Relaxed point defects in GaSiS (R-3m)

Each is one defect in a periodic cell, named by the atoms that it adds and removes. Nearby atoms may have rearranged, and its site needn't be the most stable one. Unless it was free, the lattice is the bulk crystal's, which may come from another functional.

One interstitial Ga atom (Ga17S16Si16, charge -3), loosely relaxed in r2SCAN+rVV10:
49
Lattice="1.8507 -9.6165 0 -9.2535 -3.2055 0 0 -4.274 -10.7775" pbc="T T T"
Si -1.918 -9.719 -10.554
Si 0.025 -12.698 -10.462
Si -7.407 -12.774 -10.45
Si -5.524 -9.587 -10.415
Si -5.551 -16.024 -10.313
Si -3.709 -12.826 -10.323
Si -3.667 -6.377 -10.334
Si -0.038 -6.421 -10.271
Ga -0.604 -12.194 -8.211
Ga -2.261 -9.401 -8.195
Ga -7.466 -12.833 -8.066
Ga -3.4 -7.229 -8.095
Ga -3.008 -12.624 -8.026
Ga -5.587 -9.669 -7.999
Ga -7.349 -6.301 -7.902
Ga 0.113 -6.246 -7.852
S -0.269 -10.169 -7.145
S -5.453 -7.561 -7.087
S -7.377 -10.751 -7.037
S -3.803 -10.693 -6.969
S -5.885 -13.911 -6.94
S -8.719 -7.589 -6.709
S -1.797 -6.567 -6.568
Ga -2.372 -4.296 -6.578
S -4.641 -4.623 -6.467
S -1.865 -9.654 -3.89
S -5.522 -9.555 -3.884
S -3.75 -6.374 -3.891
S -1.888 -3.193 -3.904
S -7.431 -12.784 -3.838
S -3.819 -12.75 -3.804
S 0.04 -6.379 -3.789
S -7.408 -6.337 -3.83
Ga -1.895 -7.479 -2.937
Ga -3.791 -4.236 -2.898
Ga -7.335 -10.646 -2.839
Ga -3.724 -10.644 -2.772
Ga -0.019 -10.636 -2.795
Ga -5.564 -7.437 -2.832
Ga -7.462 -4.23 -2.762
Ga -0.002 -4.219 -2.828
Si -1.908 -7.562 -0.606
Si -7.337 -10.641 -0.481
Si -5.521 -7.457 -0.454
Si -3.7 -4.209 -0.536
Si -3.704 -10.678 -0.381
Si -7.445 -4.281 -0.371
Si -0.065 -4.264 -0.437
Si -1.835 -1.004 -0.375

One interstitial Ga atom (Ga17S16Si16, charge -2, atomic moments summing to 0.4 μB), relaxed in r2SCAN+rVV10:
49
Lattice="1.8507 -9.6165 0 -9.2535 -3.2055 0 0 -4.274 -10.7775" pbc="T T T"
Si -7.349 -12.824 -10.357
Si -3.708 -12.817 -10.405
Si 0.02 -12.817 -10.373
Si -5.585 -9.622 -10.416
Si -1.839 -9.617 -10.378
Si -3.704 -6.417 -10.359
Si -5.561 -16.046 -10.345
Si 0.003 -6.424 -10.292
Ga -7.269 -12.862 -7.972
Ga -3.668 -12.902 -8.035
Ga 0.105 -12.886 -7.993
Ga -5.545 -9.687 -8.042
Ga -1.771 -9.653 -8.012
Ga -3.657 -6.518 -7.967
Ga -7.348 -6.469 -7.95
Ga 0.043 -6.484 -7.908
S 0.054 -10.753 -6.963
S -3.652 -10.749 -7.026
S -5.51 -7.577 -6.968
S -3.627 -4.309 -6.98
S -5.433 -13.956 -6.902
S -7.329 -10.739 -6.933
S -1.818 -7.583 -6.899
S 0.065 -4.322 -6.905
Ga -1.848 -11.756 -5.392
S -7.52 -12.76 -3.883
S -5.612 -9.576 -3.879
S -7.473 -6.362 -3.852
S -3.733 -6.313 -3.888
S -3.75 -12.759 -3.823
S -1.922 -9.587 -3.808
S -0.041 -6.32 -3.815
S -1.895 -3.145 -3.758
Ga -5.591 -7.413 -2.877
Ga -7.456 -10.63 -2.833
Ga -3.801 -10.626 -2.79
Ga -1.896 -7.379 -2.819
Ga -7.533 -4.238 -2.815
Ga -3.776 -4.243 -2.774
Ga -0.032 -10.608 -2.75
Ga -0.002 -4.208 -2.742
Si -5.552 -7.472 -0.492
Si -7.389 -10.673 -0.438
Si -3.717 -10.694 -0.409
Si -1.844 -7.479 -0.426
Si -7.454 -4.278 -0.429
Si -3.71 -4.279 -0.407
Si 0.036 -4.274 -0.369
Si -1.841 -1.077 -0.378

One interstitial Ga atom (Ga17S16Si16, charge -4, atomic moments summing to 0.5 μB), loosely relaxed in r2SCAN+rVV10:
49
Lattice="1.8507 -9.6165 0 -9.2535 -3.2055 0 0 -4.274 -10.7775" pbc="T T T"
Si -7.448 -12.743 -10.46
Si -1.936 -9.668 -10.537
Si -5.525 -9.551 -10.452
Si -3.707 -12.808 -10.352
Si -5.554 -15.996 -10.322
Si 0.007 -12.615 -10.294
Si -3.68 -6.368 -10.331
Si -0.05 -6.392 -10.295
Ga -2.328 -9.289 -8.178
Ga -7.528 -12.843 -8.071
Ga -2.947 -12.622 -8.07
Ga -0.568 -12.124 -8.04
Ga -5.579 -9.681 -8.035
Ga -3.493 -7.095 -8.021
Ga -7.343 -6.299 -7.913
Ga 0.13 -6.282 -7.884
S -7.359 -10.755 -7.056
S -0.326 -10.022 -7.087
S -5.867 -13.885 -6.985
S -3.807 -10.716 -6.993
S -5.518 -7.614 -7.032
S -8.723 -7.606 -6.729
S -4.542 -4.757 -6.655
S -1.745 -6.572 -6.572
Ga -2.188 -4.276 -6.443
S -1.921 -3.481 -4.164
S -3.796 -12.774 -3.861
S -1.831 -9.684 -3.851
S -5.536 -9.595 -3.851
S -3.766 -6.453 -3.873
S -7.429 -12.76 -3.818
S 0.046 -6.433 -3.792
S -7.421 -6.348 -3.826
Ga -3.76 -4.288 -2.974
Ga -1.876 -7.541 -2.912
Ga -0.061 -4.248 -2.897
Ga -7.36 -10.674 -2.802
Ga -3.681 -10.67 -2.79
Ga -5.578 -7.486 -2.823
Ga -7.457 -4.219 -2.796
Ga 0.047 -10.695 -2.665
Si -1.886 -7.522 -0.57
Si -3.695 -4.177 -0.593
Si -0.1 -4.225 -0.49
Si -3.705 -10.668 -0.401
Si -7.375 -10.629 -0.446
Si -5.542 -7.439 -0.448
Si -7.455 -4.25 -0.397
Si -1.858 -0.892 -0.253

One interstitial Si atom (Ga16S16Si17, charge +4), loosely relaxed in r2SCAN+rVV10:
49
Lattice="1.8507 -9.6165 0 -9.2535 -3.2055 0 0 -4.274 -10.7775" pbc="T T T"
Si -7.365 -12.82 -10.353
Si -0.007 -12.824 -10.355
Si -5.552 -15.998 -10.33
Si -5.519 -9.649 -10.325
Si -1.835 -9.639 -10.342
Si -3.68 -6.381 -10.33
Si -0.007 -6.416 -10.289
Ga -3.687 -12.85 -8.509
Ga -7.468 -12.678 -7.952
Ga 0.145 -12.692 -7.958
Ga -5.704 -9.67 -7.918
Ga -1.696 -9.605 -7.928
Ga -7.369 -6.596 -7.928
Ga -3.756 -6.622 -7.936
Ga -0.073 -6.396 -7.891
S -5.332 -13.806 -6.987
S -3.682 -10.933 -6.972
S -3.858 -4.195 -6.986
S -1.89 -7.525 -6.858
S -0.011 -4.258 -6.861
S -7.467 -10.671 -6.828
S 0.088 -10.655 -6.844
S -5.561 -7.594 -6.836
Si -3.665 -12.871 -5.873
S -5.543 -9.568 -3.852
S -1.824 -9.595 -3.867
S -3.671 -6.37 -3.855
S 0.09 -6.351 -3.882
S -7.448 -6.335 -3.881
S -7.404 -12.799 -3.79
S -1.832 -3.195 -3.8
S -3.681 -12.839 -3.739
Ga -5.589 -7.391 -2.913
Ga -1.747 -7.425 -2.935
Ga -7.375 -10.65 -2.802
Ga -0.014 -10.673 -2.793
Ga -3.687 -10.498 -2.837
Ga 0.037 -4.271 -2.802
Ga -3.509 -4.361 -2.724
Ga -7.576 -4.348 -2.705
Si -3.689 -10.768 -0.475
Si -5.607 -7.435 -0.531
Si -1.76 -7.436 -0.541
Si -7.403 -10.677 -0.386
Si 0.017 -4.265 -0.371
Si -1.827 -1.066 -0.388
Si -7.389 -4.274 -0.296
Si -3.691 -4.261 -0.324
Si -3.681 -8.535 -0.026

One interstitial Si atom (Ga16S16Si17, charge -2), loosely relaxed in r2SCAN+rVV10:
49
Lattice="1.8507 -9.6165 0 -9.2535 -3.2055 0 0 -4.274 -10.7775" pbc="T T T"
Si -1.817 -9.603 -10.554
Si -7.408 -12.827 -10.458
Si -3.668 -12.836 -10.449
Si -0.031 -12.735 -10.37
Si 0.012 -6.491 -10.436
Si -3.671 -6.421 -10.435
Si -5.483 -16.046 -10.332
Si -5.577 -9.665 -10.299
Ga -1.817 -9.623 -8.151
Ga -7.386 -12.853 -8.057
Ga -3.682 -12.851 -8.069
Ga 0.001 -12.786 -8.024
Ga 0.014 -6.464 -7.999
Ga -3.678 -6.429 -8.044
Ga -5.569 -9.669 -7.935
Ga -7.341 -6.438 -7.921
S -3.638 -10.716 -7.083
S -0.027 -10.623 -7.052
S -1.861 -7.563 -7.076
S -3.739 -4.284 -7.057
Si 0.006 -4.286 -7.074
S -5.507 -13.863 -7.047
S -7.378 -10.792 -6.977
S -5.446 -7.523 -6.98
S -0.874 -3.809 -5.219
S -7.352 -12.891 -3.854
S -3.761 -12.804 -3.92
S -1.848 -9.604 -3.92
S 0.13 -6.632 -3.876
S -7.17 -6.363 -3.887
S -3.64 -6.387 -3.945
S -5.509 -9.623 -3.829
Ga 0.097 -4.327 -3.171
Ga -3.647 -10.701 -2.869
Ga -1.82 -7.469 -2.926
Ga -7.316 -10.786 -2.793
Ga -5.434 -7.465 -2.845
Ga -3.961 -4.365 -2.786
Ga -7.373 -4.308 -2.805
Ga -0.022 -10.452 -2.733
S -2.092 -3.097 -2.691
Si 0.045 -4.295 -0.695
Si -1.851 -7.478 -0.558
Si -3.676 -10.706 -0.486
Si -5.527 -7.487 -0.455
Si -7.353 -10.726 -0.408
Si -7.39 -4.291 -0.407
Si -3.782 -4.318 -0.414
Si -1.818 -0.984 -0.362

One interstitial Si atom (Ga16S16Si17, charge -4), loosely relaxed in r2SCAN+rVV10:
49
Lattice="1.8507 -9.6165 0 -9.2535 -3.2055 0 0 -4.274 -10.7775" pbc="T T T"
Si -3.651 -13.017 -10.493
Si -5.542 -16.079 -10.446
Si -7.362 -12.893 -10.373
Si -3.685 -6.56 -10.423
Si 0.008 -12.902 -10.333
Si 0.004 -6.486 -10.339
Si -5.481 -9.693 -10.228
Si -1.774 -9.72 -10.117
Ga -3.594 -12.977 -8.1
Ga -3.646 -6.61 -8.059
Ga -7.491 -6.302 -8.099
Ga -7.25 -12.858 -8
Ga 0.101 -12.911 -7.96
Ga -0.06 -6.505 -7.974
Ga -5.705 -9.509 -7.883
Ga -1.517 -9.859 -7.718
S -5.706 -7.267 -7.095
S -3.551 -4.495 -7.099
S -5.454 -13.904 -6.992
S -7.488 -10.763 -6.963
S 0.079 -4.358 -6.987
S -1.808 -7.592 -6.928
S 0.415 -10.844 -6.85
Si -3.036 -11.241 -6.611
S -4.271 -9.626 -6.211
S -3.032 -12.392 -4.796
S -7.501 -12.848 -3.751
S -3.755 -6.512 -3.797
S -0.086 -6.323 -3.799
S -1.855 -9.527 -3.705
S -7.424 -6.276 -3.694
S -5.785 -9.623 -3.603
S -1.929 -3.256 -3.638
Ga -4.175 -11.372 -3.001
Ga -7.609 -10.744 -2.799
Ga -0.091 -10.678 -2.82
Ga -1.883 -7.46 -2.774
Ga -5.622 -7.449 -2.762
Ga -4.171 -4.353 -2.745
Ga -0.042 -4.197 -2.741
Ga -7.116 -3.996 -2.699
Si -3.655 -10.869 -0.64
Si -7.436 -10.758 -0.442
Si -5.504 -7.533 -0.377
Si -1.825 -7.504 -0.372
Si -0.006 -4.365 -0.351
Si -1.846 -1.143 -0.421
Si -3.579 -4.462 -0.344
Si -7.36 -4.388 -0.336

One interstitial Si atom (Ga16S16Si17, charge +1, atomic moments summing to 0.5 μB), relaxed in r2SCAN+rVV10:
49
Lattice="1.8507 -9.6165 0 -9.2535 -3.2055 0 0 -4.274 -10.7775" pbc="T T T"
Si -7.393 -12.823 -10.375
Si -3.707 -12.819 -10.402
Si 0.013 -12.814 -10.388
Si -5.56 -9.623 -10.351
Si -1.84 -9.63 -10.408
Si -5.562 -16.04 -10.347
Si -3.7 -6.401 -10.333
Si 0.008 -6.429 -10.341
Ga -3.735 -12.852 -8.018
Ga -7.358 -12.805 -7.966
Ga 0.039 -12.843 -8.003
Ga -5.611 -9.61 -7.951
Ga -1.838 -9.619 -8.02
Ga -3.725 -6.482 -7.929
Ga -7.419 -6.424 -7.948
Ga -0.011 -6.436 -7.943
S -3.673 -10.722 -6.972
S -5.53 -13.901 -6.941
S -7.408 -10.702 -6.926
S -0.026 -10.721 -6.94
S -5.576 -7.502 -6.924
S -1.864 -7.529 -6.945
S -0.009 -4.293 -6.937
S -3.7 -4.229 -6.947
Si -1.846 -11.755 -5.393
S -7.391 -6.399 -3.857
S 0.024 -6.395 -3.86
S -7.424 -12.813 -3.844
S -3.675 -12.791 -3.842
S -1.847 -9.665 -3.838
S -5.537 -9.604 -3.845
S -3.686 -6.364 -3.844
S -1.874 -3.174 -3.816
Ga -1.829 -7.413 -2.856
Ga -7.385 -10.674 -2.835
Ga -3.734 -10.669 -2.78
Ga 0.037 -10.661 -2.767
Ga -5.535 -7.46 -2.84
Ga -7.447 -4.294 -2.819
Ga -3.71 -4.276 -2.768
Ga 0.064 -4.286 -2.835
Si -1.847 -7.496 -0.453
Si -7.388 -10.679 -0.437
Si -3.71 -10.698 -0.395
Si -5.558 -7.468 -0.443
Si -7.41 -4.279 -0.41
Si -3.708 -4.267 -0.379
Si 0.012 -4.273 -0.435
Si -1.842 -1.076 -0.383

One interstitial Si atom (Ga16S16Si17, charge +3, atomic moments summing to 0.6 μB), loosely relaxed in r2SCAN+rVV10:
49
Lattice="1.8507 -9.6165 0 -9.2535 -3.2055 0 0 -4.274 -10.7775" pbc="T T T"
Si -3.681 -12.79 -10.729
Si -5.558 -16.012 -10.353
Si -7.381 -12.817 -10.379
Si 0 -12.822 -10.364
Si -5.531 -9.639 -10.341
Si -1.798 -9.641 -10.335
Si -3.672 -6.386 -10.333
Si -0.01 -6.427 -10.295
Ga -3.684 -12.805 -8.435
Ga -7.452 -12.737 -7.979
Ga 0.091 -12.733 -7.96
Ga -7.404 -6.547 -7.958
Ga -5.665 -9.647 -7.942
Ga -1.71 -9.607 -7.939
Ga -3.735 -6.552 -7.935
Ga -0.054 -6.417 -7.901
S -5.418 -13.845 -7.089
S -3.679 -10.832 -7.038
S -3.855 -4.197 -7.003
S -7.441 -10.692 -6.874
S 0.076 -10.676 -6.861
S -5.569 -7.551 -6.885
S -1.88 -7.521 -6.875
S -0.023 -4.274 -6.893
Si -3.73 -12.84 -5.738
S -5.52 -9.583 -3.85
S -1.824 -9.6 -3.853
S 0.083 -6.37 -3.899
S -7.429 -6.343 -3.899
S -7.395 -12.807 -3.815
S -3.669 -6.365 -3.845
S -1.836 -3.203 -3.816
S -3.657 -12.866 -3.501
Ga -5.578 -7.404 -2.906
Ga -1.756 -7.428 -2.924
Ga -7.37 -10.658 -2.822
Ga -0.001 -10.682 -2.804
Ga -3.677 -10.501 -2.782
Ga 0.041 -4.275 -2.838
Ga -7.579 -4.362 -2.698
Ga -3.491 -4.366 -2.678
Si -5.6 -7.439 -0.524
Si -1.765 -7.44 -0.532
Si -7.402 -10.677 -0.413
Si -3.687 -10.738 -0.428
Si 0.019 -4.259 -0.417
Si -1.823 -1.065 -0.398
Si -7.407 -4.284 -0.316
Si -3.666 -4.278 -0.296

One interstitial Si atom (Ga16S16Si17, charge -1, atomic moments summing to 0.6 μB), loosely relaxed in r2SCAN+rVV10:
49
Lattice="1.8507 -9.6165 0 -9.2535 -3.2055 0 0 -4.274 -10.7775" pbc="T T T"
Si -7.414 -12.8 -10.455
Si -1.826 -9.601 -10.479
Si 0.016 -6.497 -10.512
Si -3.713 -12.825 -10.393
Si -0.031 -12.751 -10.393
Si -5.544 -9.615 -10.359
Si -3.685 -6.386 -10.378
Si -5.457 -16.038 -10.264
Ga -1.824 -9.613 -8.08
Ga 0.029 -6.523 -8.124
Ga -7.391 -12.828 -8.044
Ga -3.702 -12.821 -8.013
Ga -0.06 -12.77 -8.027
Ga -5.531 -9.621 -7.973
Ga -3.641 -6.412 -7.985
Ga -7.243 -6.382 -7.865
Si 0.04 -4.302 -7.265
S -5.527 -13.822 -6.984
S -7.372 -10.728 -7.012
S -3.649 -10.685 -7.034
S -0.005 -10.634 -7.015
S -1.808 -7.537 -7.044
S -3.738 -4.262 -7.01
S -5.412 -7.51 -6.921
S -0.776 -4.737 -5.423
S -3.745 -12.788 -3.861
S -1.898 -9.576 -3.885
S -7.302 -6.347 -3.882
S -3.666 -6.327 -3.88
S -7.375 -12.861 -3.803
S -5.548 -9.607 -3.804
S 0.115 -6.687 -3.639
S -2.019 -2.981 -3.645
Ga 0.023 -4.302 -3.106
Ga -5.498 -7.433 -2.86
Ga -3.686 -10.67 -2.841
Ga -1.904 -7.5 -2.841
Ga -7.381 -4.273 -2.793
Ga -3.779 -4.212 -2.807
Ga -7.273 -10.815 -2.684
Ga -0.061 -10.505 -2.738
Si 0.007 -4.315 -0.67
Si -3.688 -10.682 -0.456
Si -5.539 -7.459 -0.464
Si -1.893 -7.474 -0.485
Si -7.385 -4.258 -0.406
Si -3.717 -4.252 -0.427
Si -1.833 -1.012 -0.381
Si -7.326 -10.721 -0.321

One interstitial Si atom (Ga16S16Si17, charge -3, atomic moments summing to 0.5 μB), loosely relaxed in r2SCAN+rVV10:
49
Lattice="1.8507 -9.6165 0 -9.2535 -3.2055 0 0 -4.274 -10.7775" pbc="T T T"
Si -5.577 -16.114 -10.506
Si -3.684 -13 -10.442
Si -7.394 -12.877 -10.366
Si -3.678 -6.547 -10.416
Si -0.015 -12.899 -10.324
Si -0.006 -6.5 -10.348
Si -5.519 -9.676 -10.225
Si -1.818 -9.735 -10.134
Ga -7.513 -6.338 -8.15
Ga -3.643 -12.994 -8.045
Ga -7.292 -12.854 -7.989
Ga -3.664 -6.579 -8.04
Ga -0.072 -6.518 -7.978
Ga 0.06 -12.912 -7.942
Ga -5.737 -9.504 -7.879
Ga -1.578 -9.879 -7.719
S -5.72 -7.254 -7.117
S -5.511 -13.956 -7.014
S -3.582 -4.481 -7.036
S 0.061 -4.363 -7.019
S -7.502 -10.765 -6.945
S -1.834 -7.598 -6.944
S 0.37 -10.839 -6.849
Si -3.095 -11.265 -6.546
S -4.275 -9.58 -6.228
S -3.369 -12.386 -4.638
S -7.371 -12.846 -3.75
S -1.782 -9.526 -3.773
S -7.426 -6.452 -3.751
S -3.751 -6.498 -3.818
S -0.055 -6.382 -3.815
S -1.919 -3.258 -3.688
S -5.678 -9.639 -3.563
Ga -3.661 -10.762 -3.005
Ga -7.546 -10.769 -2.78
Ga 0.049 -10.711 -2.819
Ga -1.882 -7.413 -2.77
Ga -4.136 -4.348 -2.762
Ga -0.051 -4.258 -2.761
Ga -6.946 -4.249 -2.794
Ga -5.595 -7.465 -2.734
Si -3.669 -10.853 -0.582
Si -7.464 -10.741 -0.427
Si -5.525 -7.519 -0.352
Si -1.857 -7.525 -0.371
Si -7.39 -4.415 -0.401
Si -0.045 -4.375 -0.366
Si -1.843 -1.133 -0.422
Si -3.621 -4.447 -0.348

One interstitial S atom (Ga16S17Si16, charge +2), loosely relaxed in r2SCAN+rVV10:
49
Lattice="1.8507 -9.6165 0 -9.2535 -3.2055 0 0 -4.274 -10.7775" pbc="T T T"
Si -5.315 -16.172 -10.356
Si -5.533 -9.708 -10.357
Si -3.608 -6.374 -10.364
Si -3.754 -12.881 -10.308
Si -1.873 -9.608 -10.312
Si 0.02 -6.341 -10.317
Si -0.391 -12.871 -10.145
Si -7.552 -12.463 -10.141
S 1.207 -11.384 -9.722
Ga -7.472 -6.386 -7.965
Ga -3.749 -12.826 -7.9
Ga -5.592 -9.611 -7.943
Ga -1.901 -9.601 -7.915
Ga -3.747 -6.397 -7.949
Ga -0.044 -6.389 -7.909
Ga -0.199 -12.897 -7.701
Ga -7.459 -12.645 -7.699
S -5.592 -7.474 -6.986
S -5.623 -13.877 -6.944
S -3.74 -10.688 -6.935
S -0.084 -10.663 -6.877
S -1.891 -7.463 -6.939
S -0.061 -4.247 -6.943
S -7.443 -10.529 -6.783
S -3.868 -4.351 -6.77
S -7.392 -12.807 -3.912
S -5.538 -9.593 -3.9
S -1.851 -9.567 -3.867
S -7.421 -6.406 -3.871
S -3.701 -12.8 -3.848
S -3.753 -6.382 -3.833
S -0.069 -6.357 -3.831
S -1.877 -3.154 -3.829
Ga -7.436 -10.641 -3.074
Ga -3.685 -10.668 -2.881
Ga 0.003 -10.622 -2.878
Ga -5.588 -7.479 -2.862
Ga -1.917 -7.463 -2.851
Ga -7.388 -4.268 -2.885
Ga -0.018 -4.208 -2.852
Ga -3.715 -4.251 -2.812
Si -7.019 -10.935 -0.694
Si -3.589 -10.683 -0.485
Si -5.581 -7.606 -0.454
Si -2.002 -7.429 -0.461
Si -7.346 -4.381 -0.488
Si -0.118 -4.176 -0.459
Si -1.748 -0.966 -0.47
Si -3.694 -4.273 -0.411

One interstitial S atom (Ga16S17Si16, charge +4), relaxed in r2SCAN+rVV10:
49
Lattice="1.8507 -9.6165 0 -9.2535 -3.2055 0 0 -4.274 -10.7775" pbc="T T T"
Si -3.715 -6.456 -10.28
Si -0.052 -6.383 -10.261
Si -5.619 -16.024 -10.227
Si -7.37 -12.795 -10.237
Si -3.767 -12.832 -10.157
Si -5.578 -9.615 -10.239
Si -1.872 -9.572 -10.179
Si 0.039 -12.84 -10.08
Ga -3.854 -6.36 -7.881
Ga 0.082 -6.337 -7.855
Ga -7.425 -12.812 -7.821
Ga -1.884 -9.762 -7.773
Ga -5.572 -9.612 -7.839
Ga -7.462 -6.383 -7.814
Ga -3.745 -12.805 -7.739
Ga -0.01 -12.837 -7.671
S -1.894 -7.477 -6.917
S -5.589 -13.879 -6.803
S -7.422 -10.676 -6.823
S -3.741 -10.681 -6.759
S -0.012 -10.68 -6.76
S -5.606 -7.475 -6.849
S -3.743 -4.289 -6.804
S -0.007 -4.293 -6.748
Ga -2.095 -7.34 -4.618
S -3.959 -6.246 -3.972
S -7.346 -12.838 -3.795
S -5.529 -9.589 -3.828
S -1.846 -3.211 -3.813
S -3.692 -12.751 -3.731
S -7.443 -6.428 -3.744
S -1.875 -9.433 -3.568
S -0.167 -6.455 -3.591
Ga -7.211 -10.753 -2.761
Ga 0.152 -10.776 -2.768
Ga -5.579 -7.493 -2.772
Ga -3.688 -4.224 -2.768
Ga -3.807 -10.677 -2.676
Ga -7.349 -4.294 -2.727
Ga -0.034 -4.162 -2.682
Si -0.578 -8.169 -2.034
Si -5.525 -7.445 -0.369
Si -3.729 -4.329 -0.366
Si -3.727 -10.685 -0.286
Si -7.466 -10.641 -0.334
Si -7.421 -4.27 -0.323
Si 0.001 -4.281 -0.294
Si -1.92 -1.027 -0.34
S -1.861 -7.478 -0.057

One interstitial S atom (Ga16S17Si16, charge -2), loosely relaxed in r2SCAN+rVV10:
49
Lattice="1.8507 -9.6165 0 -9.2535 -3.2055 0 0 -4.274 -10.7775" pbc="T T T"
Si -3.51 -12.896 -10.739
Si -5.471 -15.963 -10.398
Si -1.836 -9.672 -10.402
Si 0.048 -6.409 -10.405
Si -7.409 -12.842 -10.281
Si 0.044 -12.824 -10.325
Si -5.518 -9.563 -10.299
Si -3.657 -6.411 -10.337
S -2.864 -13.269 -8.747
Ga -4.807 -12.21 -8.18
Ga -1.926 -9.762 -7.992
Ga 0.026 -6.425 -8.007
Ga -7.329 -6.278 -7.983
Ga -0.045 -12.958 -7.893
Ga -7.536 -12.893 -7.877
Ga -5.573 -9.454 -7.89
Ga -3.613 -6.318 -7.896
S -1.754 -7.617 -7.088
S 0.165 -4.295 -7.08
S -7.425 -10.669 -6.969
S -0.134 -10.797 -6.933
S -5.53 -7.315 -6.933
S -3.785 -10.424 -6.784
S -5.83 -13.978 -6.738
S -3.082 -4.649 -6.482
S -3.65 -12.883 -3.962
S 0.114 -6.344 -3.96
S -1.768 -9.609 -3.908
S -7.371 -12.775 -3.806
S -5.511 -9.593 -3.819
S -7.352 -6.377 -3.824
S -3.668 -6.429 -3.783
S -1.784 -3.171 -3.803
Ga -3.638 -10.748 -2.99
Ga -1.716 -7.435 -2.981
Ga 0.038 -10.656 -2.803
Ga -7.362 -10.629 -2.818
Ga -3.656 -4.273 -2.844
Ga 0.068 -4.261 -2.828
Ga -7.344 -4.245 -2.838
Ga -5.544 -7.468 -2.644
Si -3.613 -10.79 -0.634
Si -1.679 -7.455 -0.63
Si -7.372 -10.674 -0.42
Si -3.666 -4.267 -0.435
Si 0.027 -4.288 -0.427
Si -7.354 -4.237 -0.433
Si -1.819 -1.056 -0.421
Si -5.507 -7.486 -0.17

One interstitial S atom (Ga16S17Si16, charge -4), loosely relaxed in r2SCAN+rVV10:
49
Lattice="1.8507 -9.6165 0 -9.2535 -3.2055 0 0 -4.274 -10.7775" pbc="T T T"
Si -5.479 -16.066 -10.472
Si -3.634 -12.877 -10.46
Si -5.476 -9.601 -10.523
Si 0.013 -12.849 -10.421
Si -3.696 -6.477 -10.44
Si -7.34 -12.868 -10.342
Si -0.089 -6.44 -10.309
Si -1.94 -9.484 -10.186
Ga -3.579 -12.903 -8.066
Ga -5.394 -9.668 -8.143
Ga -3.552 -6.563 -8.059
Ga -7.285 -6.5 -8.08
Ga -7.261 -12.952 -7.966
Ga 0.135 -12.912 -8.024
Ga -1.666 -9.659 -7.862
Ga 0.03 -6.529 -7.941
S -7.266 -10.779 -7.054
S -3.579 -4.372 -7.061
S -5.395 -14.017 -6.999
S -3.646 -10.767 -7.029
S -5.451 -7.576 -7.047
S 0.149 -4.351 -6.995
S 0.221 -10.833 -6.873
S -1.781 -7.509 -6.789
S -2 -11.58 -4.451
S -5.616 -9.567 -3.878
S -3.844 -6.147 -3.898
S -4.389 -12.932 -3.79
S -7.683 -12.844 -3.825
S -7.426 -6.482 -3.759
S 0.05 -6.356 -3.76
S -1.519 -3.389 -3.722
S -2.038 -8.925 -3.486
Ga -3.687 -10.684 -3.064
Ga -3.959 -3.896 -3.09
Ga -0.373 -10.714 -2.991
Ga -5.511 -7.415 -2.861
Ga -7.433 -10.723 -2.847
Ga -7.819 -4.405 -2.73
Ga -1.983 -6.893 -2.614
Ga 0.124 -4.358 -2.637
Si -3.652 -4.254 -0.691
Si -3.645 -10.728 -0.614
Si -5.506 -7.509 -0.461
Si -1.902 -1.096 -0.55
Si -7.367 -10.718 -0.449
Si -7.477 -4.362 -0.379
Si -1.82 -7.318 -0.265
Si 0.005 -4.332 -0.272

One interstitial S atom (Ga16S17Si16, charge +3, atomic moments summing to 0.6 μB), loosely relaxed in r2SCAN+rVV10:
49
Lattice="1.8507 -9.6165 0 -9.2535 -3.2055 0 0 -4.274 -10.7775" pbc="T T T"
Si -3.732 -6.439 -10.295
Si -0.024 -6.383 -10.253
Si -5.595 -16.021 -10.202
Si -7.38 -12.809 -10.215
Si -3.758 -12.823 -10.156
Si -5.584 -9.61 -10.218
Si -1.875 -9.588 -10.189
Si 0.027 -12.836 -10.116
Ga -3.856 -6.366 -7.911
Ga 0.096 -6.346 -7.868
Ga -7.422 -12.827 -7.806
Ga -1.876 -9.78 -7.811
Ga -5.575 -9.63 -7.819
Ga -7.433 -6.418 -7.797
Ga -3.735 -12.811 -7.74
Ga -0.021 -12.844 -7.703
S -1.901 -7.495 -7.06
S -5.576 -13.9 -6.802
S -7.425 -10.693 -6.798
S -3.725 -10.686 -6.761
S -0.015 -10.694 -6.761
S -5.578 -7.499 -6.82
S -3.741 -4.303 -6.802
S -0.017 -4.295 -6.759
Ga -2.13 -7.277 -4.685
S -4.03 -6.207 -3.89
S -7.341 -12.835 -3.772
S -5.525 -9.552 -3.811
S -1.863 -3.238 -3.779
S -3.709 -12.712 -3.721
S -7.475 -6.416 -3.707
S -1.841 -9.452 -3.609
S -0.089 -6.456 -3.623
Ga 0.141 -10.791 -2.745
Ga -7.2 -10.726 -2.729
Ga -3.793 -10.633 -2.681
Ga -5.609 -7.466 -2.731
Ga -7.356 -4.268 -2.72
Ga -3.733 -4.206 -2.737
Ga -0.044 -4.203 -2.665
Si -0.564 -8.177 -2.136
Si -7.439 -10.656 -0.312
Si -3.734 -10.662 -0.303
Si -5.542 -7.445 -0.332
Si -7.412 -4.253 -0.32
Si -3.737 -4.32 -0.342
Si -0.002 -4.285 -0.281
Si -1.901 -1.043 -0.324
S -1.864 -7.495 -0.114
